Relaxed structures from a DFT study of one Ta atom on free-standing pristine monolayer 1T-PtS2

They can include metastable forms and reference structures, such as a clean host or a free molecule. Learned potentials proposed many of the starting structures, and made any amorphous part.

A slab (16 Pt, 32 S and 1 Ta atoms, net moment 3 μB), relaxed in r2SCAN+rVV10:
49
Lattice="14.0943 0 0 -7.0471 12.206 0 0 0 16" pbc="T T F"
Pt 7.281 10.308 6.326
S 7.98 8.183 6.558
S 5.791 11.976 6.56
S -4.288 11.768 6.848
S 7.906 2.532 6.908
S 11.402 2.61 6.892
S 9.721 5.518 6.89
S 6.136 5.565 6.928
S 4.422 8.658 6.884
S 2.6 11.689 6.928
S 4.356 2.523 7.001
S 0.911 2.554 6.961
S -0.867 5.605 6.969
S 2.651 5.597 6.955
S -2.62 8.67 6.96
S 0.885 8.654 6.955
S -0.924 11.669 7.001
Pt 13.193 1.558 8.13
Pt 6.205 7.615 8.098
Pt 9.706 7.598 8.129
Pt 4.41 10.724 8.099
Pt 6.155 1.521 8.21
Pt 9.678 1.536 8.153
Pt -2.635 4.583 8.205
Pt 0.891 4.588 8.212
Pt 4.406 4.58 8.208
Pt 7.929 4.565 8.152
Pt -0.869 7.636 8.212
Pt 2.666 7.644 8.177
Pt 0.882 10.684 8.208
Pt 2.643 1.526 8.26
Pt -2.645 10.684 8.259
Ta -5.766 10.916 8.524
S 6.256 9.717 9.333
S 7.939 0.525 9.436
S 11.449 0.527 9.365
S 6.184 3.564 9.436
S 9.682 3.557 9.415
S 7.941 6.603 9.364
S 4.437 6.653 9.422
S 2.692 9.673 9.422
S 4.406 0.511 9.529
S -0.876 3.559 9.453
S 2.641 3.577 9.485
S -2.644 6.619 9.452
S 0.903 6.626 9.455
S -0.87 9.656 9.484
S 0.836 0.66 9.674
S -4.299 9.554 9.672

A slab (16 Pt, 32 S and 1 Ta atoms, net moment 1 μB), relaxed in r2SCAN+rVV10:
49
Lattice="14.0943 0 0 -7.0471 12.206 0 0 0 16" pbc="T T F"
Pt -0.883 2.224 6.326
S 1.306 2.684 6.561
S 11.023 2.684 6.562
S 6.164 11.52 6.849
S 4.485 2.51 6.893
S 7.844 2.51 6.894
S -0.883 5.527 6.886
S 2.653 5.591 6.93
S 6.164 5.576 6.91
S 9.676 5.591 6.93
S -2.648 8.594 6.956
S 0.882 8.594 6.956
S 4.397 8.654 7.002
S 7.931 8.655 7.002
S -4.413 11.622 6.961
S -0.883 11.636 6.971
S 2.648 11.622 6.962
Pt 2.678 1.483 8.131
Pt 9.651 1.483 8.132
Pt 0.912 4.506 8.101
Pt 11.417 4.506 8.101
Pt 6.164 1.473 8.207
Pt 4.416 4.539 8.155
Pt 7.913 4.539 8.155
Pt -0.883 7.556 8.179
Pt 2.641 7.582 8.21
Pt 6.164 7.597 8.211
Pt 9.687 7.583 8.209
Pt -2.643 10.622 8.214
Pt 0.877 10.622 8.214
Pt 4.404 10.637 8.26
Pt 7.924 10.637 8.26
Ta 13.211 1.02 8.526
S -0.883 3.412 9.337
S 2.657 3.509 9.367
S 6.164 3.525 9.417
S 9.672 3.51 9.367
S -2.627 6.519 9.424
S 0.861 6.519 9.424
S 4.41 6.551 9.438
S 7.919 6.551 9.437
S 4.398 0.461 9.454
S 7.93 0.461 9.455
S -4.393 9.613 9.485
S -0.883 9.593 9.457
S 2.627 9.613 9.486
S 6.163 9.618 9.529
S 1.029 0.428 9.673
S 11.299 0.428 9.674

A slab (16 Pt, 32 S and 1 Ta atoms, net moment 3 μB), relaxed in r2SCAN+rVV10:
49
Lattice="14.0943 0 0 -7.0471 12.206 0 0 0 16" pbc="T T F"
Pt -6.107 10.693 6.411
S 7.924 8.342 6.597
S 5.916 11.84 6.623
S -4.108 11.873 6.558
S 0.879 2.538 6.825
S 7.928 2.544 6.773
S 4.383 2.55 6.82
S 11.429 2.568 6.802
S -0.884 5.595 6.829
S 2.643 5.605 6.832
S 6.154 5.627 6.831
S 9.699 5.563 6.796
S 0.888 8.647 6.833
S -2.65 8.653 6.818
S -0.885 11.682 6.82
S 2.662 11.677 6.835
S 4.42 8.66 6.862
Pt 6.173 1.533 8.038
Pt 9.679 1.531 8.046
Pt 7.924 4.569 8.042
Pt 2.662 1.534 8.055
Pt 13.195 1.545 8.069
Pt 0.879 4.584 8.076
Pt 4.403 4.579 8.069
Pt 11.448 4.579 8.072
Pt -0.879 7.629 8.075
Pt 2.641 7.631 8.092
Pt 6.175 7.61 8.09
Pt 9.693 7.608 8.056
Pt -2.629 10.696 8.053
Pt 0.879 10.683 8.072
Pt 4.389 10.7 8.101
Ta 7.857 10.659 8.754
S 4.415 0.516 9.305
S 7.921 0.521 9.3
S 11.427 0.544 9.325
S -0.878 3.572 9.332
S 2.634 3.57 9.336
S 6.171 3.554 9.298
S 9.673 3.555 9.294
S -2.637 6.618 9.328
S 0.876 6.613 9.325
S 7.945 6.581 9.314
S -0.883 9.656 9.334
S 4.39 6.601 9.353
S 2.622 9.66 9.355
S 0.887 0.65 9.487
S -4.298 9.607 9.468
S 5.983 9.556 9.589

A slab (16 Pt, 32 S and 1 Ta atoms, net moment 3 μB), relaxed in r2SCAN+rVV10:
49
Lattice="14.0943 0 0 -7.0471 12.206 0 0 0 16" pbc="T T F"
Pt 3.772 10.318 6.327
S 4.467 8.192 6.559
S 2.279 11.983 6.558
S 6.287 11.77 6.848
S 4.391 2.538 6.904
S 7.887 2.617 6.888
S 6.207 5.527 6.889
S 2.623 5.572 6.924
S 0.911 8.666 6.88
S -0.912 11.696 6.924
S 0.841 2.528 6.997
S 11.491 2.56 6.958
S -0.863 5.603 6.95
S 9.714 5.611 6.966
S -2.628 8.661 6.95
S 7.961 8.675 6.958
S -4.439 11.674 6.997
Pt 6.164 1.542 8.149
Pt 9.679 1.565 8.128
Pt 4.415 4.571 8.149
Pt 2.692 7.622 8.096
Pt 6.193 7.604 8.129
Pt 0.897 10.73 8.095
Pt 2.641 1.527 8.206
Pt -2.622 4.594 8.209
Pt 0.893 4.585 8.204
Pt 7.946 4.59 8.202
Pt -4.382 7.642 8.209
Pt -0.847 7.651 8.172
Pt -2.632 10.69 8.204
Pt -0.871 1.531 8.257
Pt -6.158 10.689 8.257
Ta 4.815 10.919 8.529
S 2.742 9.723 9.334
S 4.425 0.531 9.432
S 7.934 0.533 9.362
S 2.67 3.57 9.432
S 6.168 3.564 9.412
S 9.704 3.566 9.45
S 4.427 6.609 9.362
S 7.939 6.625 9.45
S 0.923 6.659 9.418
S -0.821 9.68 9.418
S 0.892 0.517 9.525
S -0.872 3.584 9.48
S -2.61 6.633 9.451
S -4.382 9.662 9.481
S 11.417 0.667 9.672
S 6.285 9.557 9.673

A slab (16 Pt, 32 S and 1 Ta atoms, net moment 3 μB), relaxed in r2SCAN+rVV10:
49
Lattice="14.0943 0 0 -7.0471 12.206 0 0 0 16" pbc="T T F"
S 11.329 2.651 6.328
S 6.196 11.543 6.33
S 7.901 2.546 6.517
S 6.129 5.575 6.547
S 9.675 5.583 6.548
S 4.391 8.626 6.517
S 7.909 8.642 6.548
S 2.626 11.69 6.473
S 4.34 2.529 6.58
S 2.596 5.549 6.58
S -0.908 5.6 6.636
S -2.649 8.644 6.586
S 0.848 8.638 6.566
S -4.415 11.675 6.637
S -0.906 11.677 6.566
S 0.778 2.486 6.666
Ta 12.796 1.289 7.477
Pt 9.676 1.518 7.741
Pt 4.39 10.676 7.742
Pt 6.15 1.518 7.794
Pt 4.366 4.558 7.826
Pt 7.9 4.566 7.789
Pt -0.897 7.637 7.849
Pt 2.626 7.623 7.794
Pt 6.141 7.614 7.789
Pt 9.668 7.618 7.795
Pt -2.645 10.666 7.849
Pt 0.878 10.681 7.791
Pt 2.623 1.478 7.903
Pt 0.827 4.588 7.903
Pt 11.42 4.604 7.87
Pt 7.935 10.642 7.871
S 7.957 0.533 9.001
S 6.147 3.547 9.047
S 9.652 3.533 9.04
S 4.382 6.605 9.047
S 7.899 6.597 9.031
S 6.122 9.647 9.041
S 2.676 9.68 9.001
S 4.433 0.512 9.075
S 2.61 3.543 9.118
S 0.896 6.638 9.074
S -2.689 6.682 9.109
S -4.367 9.59 9.11
S -0.873 9.67 9.094
S 11.318 0.434 9.153
S 1.244 0.224 9.441
S -0.948 4.018 9.44
Pt -0.244 1.894 9.672

A slab (16 Pt, 32 S and 1 Ta atoms, net moment 3 μB), relaxed in r2SCAN+rVV10:
49
Lattice="14.0943 0 0 -7.0471 12.206 0 0 0 16" pbc="T T F"
Pt -5.518 10.31 6.327
S 7.872 8.187 6.562
S -4.031 11.98 6.556
S 6.041 11.768 6.846
S 7.947 2.535 6.907
S 4.454 2.615 6.889
S 6.131 5.526 6.893
S 9.715 5.567 6.928
S -2.666 8.661 6.884
S -0.843 11.692 6.927
S 11.495 2.525 7
S 0.845 2.556 6.958
S -0.894 5.6 6.954
S 2.623 5.607 6.969
S 0.871 8.657 6.955
S 4.376 8.672 6.96
S 2.681 11.671 7
Pt 2.659 1.562 8.127
Pt 6.145 7.601 8.132
Pt 9.647 7.617 8.1
Pt -2.653 10.727 8.098
Pt 6.174 1.539 8.152
Pt 9.696 1.524 8.21
Pt 0.866 4.59 8.211
Pt 4.392 4.586 8.204
Pt 7.922 4.568 8.152
Pt 11.445 4.581 8.208
Pt -0.91 7.647 8.176
Pt 2.625 7.638 8.212
Pt 0.875 10.687 8.208
Pt 13.209 1.527 8.257
Pt 4.4 10.686 8.259
Ta 7.519 10.91 8.521
S -4.499 9.72 9.333
S 4.402 0.531 9.363
S 7.913 0.528 9.436
S 6.169 3.56 9.414
S 9.667 3.566 9.436
S 7.911 6.605 9.366
S -2.679 6.655 9.422
S -0.936 9.676 9.422
S 11.445 0.514 9.528
S -0.883 3.577 9.483
S 2.634 3.561 9.45
S 0.854 6.628 9.455
S 4.399 6.621 9.453
S 2.625 9.658 9.484
S 0.919 0.655 9.667
S 6.051 9.551 9.673

A slab (16 Pt, 32 S and 1 Ta atoms, net moment 3 μB), relaxed in r2SCAN+rVV10:
49
Lattice="14.0943 0 0 -7.0471 12.206 0 0 0 16" pbc="T T F"
S 6.138 11.45 6.132
S 6.164 5.511 6.438
S 4.394 8.498 6.356
S 7.934 8.582 6.381
S -4.398 11.707 6.437
S 4.38 2.502 6.491
S 8.003 2.498 6.496
S 2.613 5.5 6.487
S 9.72 5.544 6.484
S -2.622 8.632 6.471
S 0.877 8.629 6.479
S -0.866 11.673 6.471
S 2.667 11.689 6.471
S 11.536 2.59 6.551
S -0.857 5.594 6.601
S 0.724 2.482 6.678
Pt 6.17 7.56 7.647
Pt 4.44 10.602 7.618
Pt 7.917 10.64 7.622
Ta 13.021 1.031 7.679
Pt 6.184 1.5 7.714
Pt 4.402 4.526 7.731
Pt 7.95 4.534 7.725
Pt 2.651 7.586 7.684
Pt 9.688 7.62 7.693
Pt -2.642 10.675 7.706
Pt 0.902 10.668 7.717
Pt 2.62 1.497 7.76
Pt 9.748 1.494 7.782
Pt -0.87 7.65 7.772
Pt -2.614 4.638 7.856
Pt 0.868 4.585 7.878
S 4.419 6.578 8.929
S 7.926 6.589 8.931
S 2.687 9.618 8.921
S 6.172 9.591 8.865
S -4.456 9.674 8.898
S 0.908 0.401 9.008
S 4.417 0.496 8.956
S 7.953 0.502 8.958
S 2.657 3.522 9.036
S 6.182 3.527 8.968
S 9.707 3.547 9.039
S -2.681 6.681 9.009
S 0.933 6.681 9.022
S -0.875 9.694 8.984
S 11.226 0.327 9.345
S -0.873 4.195 9.506
Pt 12.545 2.135 9.868

A slab (16 Pt and 32 S atoms), relaxed in r2SCAN+rVV10:
48
Lattice="14.0943 0 0 -7.0471 12.206 0 0 0 16" pbc="T T F"
S 8.128 8.33 6.567
S 4.409 8.651 6.601
S 5.992 12.031 6.569
S 4.351 2.497 6.747
S 6.164 5.52 6.709
S 2.625 5.576 6.724
S 0.855 8.643 6.724
S -4.438 11.681 6.7
S -0.949 11.677 6.746
S 2.575 11.736 6.709
S 7.884 2.519 6.769
S 0.833 2.564 6.798
S 11.416 2.575 6.795
S 9.698 5.548 6.793
S -0.894 5.589 6.812
S -2.65 8.597 6.796
Pt 7.641 10.516 6.953
Pt 6.213 7.599 7.844
Pt 4.4 10.739 7.845
Pt 2.661 7.641 7.925
Pt 2.564 1.481 8.018
Pt 6.109 1.494 8.007
Pt 9.65 1.524 8.014
Pt 7.905 4.546 8.013
Pt 0.884 4.591 8.037
Pt 4.386 4.556 7.972
Pt -0.87 7.627 8.037
Pt -2.724 10.638 8.017
Pt 0.851 10.678 7.972
Pt -0.91 1.587 8.084
Pt 11.448 4.577 8.075
Pt -4.368 7.575 8.082
S 6.385 9.792 8.769
S 4.441 6.654 9.147
S 2.696 9.677 9.147
S 7.885 0.487 9.243
S 11.413 0.48 9.233
S 2.649 3.548 9.247
S 6.124 3.536 9.243
S 0.935 6.645 9.247
S 7.883 6.596 9.232
S -0.891 9.678 9.246
S 4.335 0.47 9.252
S 9.662 3.546 9.291
S 0.835 0.787 9.433
S -0.868 3.616 9.351
S -2.59 6.598 9.35
S -4.189 9.489 9.431
